Relaxed structures from a DFT study of rutile TiO2 with 2 Sc for Ti and 1 O vacancy in 8 formula units; lowest arrangement found, (101) film clamped to the lattice of MoO2

They can include metastable forms, forms that only their symmetry keeps from distorting, and reference structures, such as a clean host or a free molecule. Many lattices were held, and may come from another functional. Learned potentials proposed many of the starting structures, and made any amorphous part.

A crystal, started in the rutile structure (15 O, 2 Sc and 6 Ti atoms), relaxed in PBEsol while clamped as a (101) film:
23
Lattice="4.78 5.0318 0.2358 4.4628 -4.661 0.2358 -4.1714 -0.2388 -6.2579" pbc="T T T"
O -1.089 -1.729 -6.045
Sc 0.359 -0.172 -6.024
O 1.872 1.491 -5.891
Sc 4.958 0.028 -5.781
Ti 2.44 -2.535 -4.641
O -0.594 0.891 -4.461
O 1.316 -0.953 -4.326
Ti 2.766 2.564 -4.301
O 1.37 3.91 -4.321
O 4.044 1.037 -4.201
Ti 0.444 0.174 -2.989
O 1.598 -3.196 -2.931
O 1.676 1.549 -2.937
Ti 5.128 0.499 -2.751
O 3.526 3.379 -2.822
O 1.077 -0.937 -1.541
Ti 2.562 2.573 -1.458
O 3.674 -3.706 -1.427
O 5.61 -0.749 -1.351
O 3.858 1.073 -1.436
Ti 2.176 -2.501 -1.136
O 3.242 3.353 0.153
O 5.88 -3.108 0.25

A crystal, started in the rutile structure (15 O, 2 Sc and 6 Ti atoms), relaxed in r2SCAN+rVV10 while clamped as a (101) film:
23
Lattice="4.7599 5.0238 0.239 4.4614 -4.6738 0.239 -4.1344 -0.2263 -6.2818" pbc="T T T"
O -1.052 -1.723 -6.054
Sc 0.393 -0.163 -6.045
O 1.893 1.495 -5.922
Sc 4.98 0.028 -5.798
Ti 2.467 -2.534 -4.649
O -0.575 0.896 -4.479
O 1.346 -0.951 -4.337
Ti 2.774 2.56 -4.315
O 1.376 3.906 -4.335
O 4.044 1.026 -4.214
Ti 0.449 0.165 -2.999
O 1.605 -3.206 -2.942
O 1.676 1.545 -2.948
Ti 5.118 0.479 -2.758
O 3.532 3.38 -2.827
O 1.093 -0.935 -1.544
Ti 2.559 2.568 -1.463
O 3.679 -3.711 -1.43
O 5.6 -0.769 -1.355
O 3.847 1.061 -1.441
Ti 2.188 -2.501 -1.144
O 3.233 3.349 0.148
O 5.87 -3.119 0.264

A crystal, started in the rutile structure (15 O, 2 Sc and 6 Ti atoms), relaxed in LDA while clamped as a (101) film:
23
Lattice="4.7116 4.9792 0.2278 4.4327 -4.6506 0.2278 -4.0867 -0.2138 -6.2024" pbc="T T T"
O -1.023 -1.706 -5.991
O -0.884 3.105 -6.045
O 1.879 1.479 -5.837
Sc 4.952 0.019 -5.741
Ti 2.457 -2.522 -4.607
O -0.573 0.88 -4.431
O 1.336 -0.952 -4.29
Ti 2.754 2.536 -4.268
O 1.378 3.89 -4.285
O 4.024 1.02 -4.178
Ti 0.436 0.15 -2.966
O 1.617 -3.168 -2.913
O 1.669 1.534 -2.92
O 3.513 3.358 -2.795
Ti 5.092 0.474 -2.736
O 1.078 -0.939 -1.523
Ti 2.534 2.54 -1.451
O 3.653 -3.701 -1.422
O 3.825 1.055 -1.433
O 5.567 -0.766 -1.348
Ti 2.172 -2.492 -1.129
O 5.823 -3.113 0.223
Sc 4.492 0.053 0.224
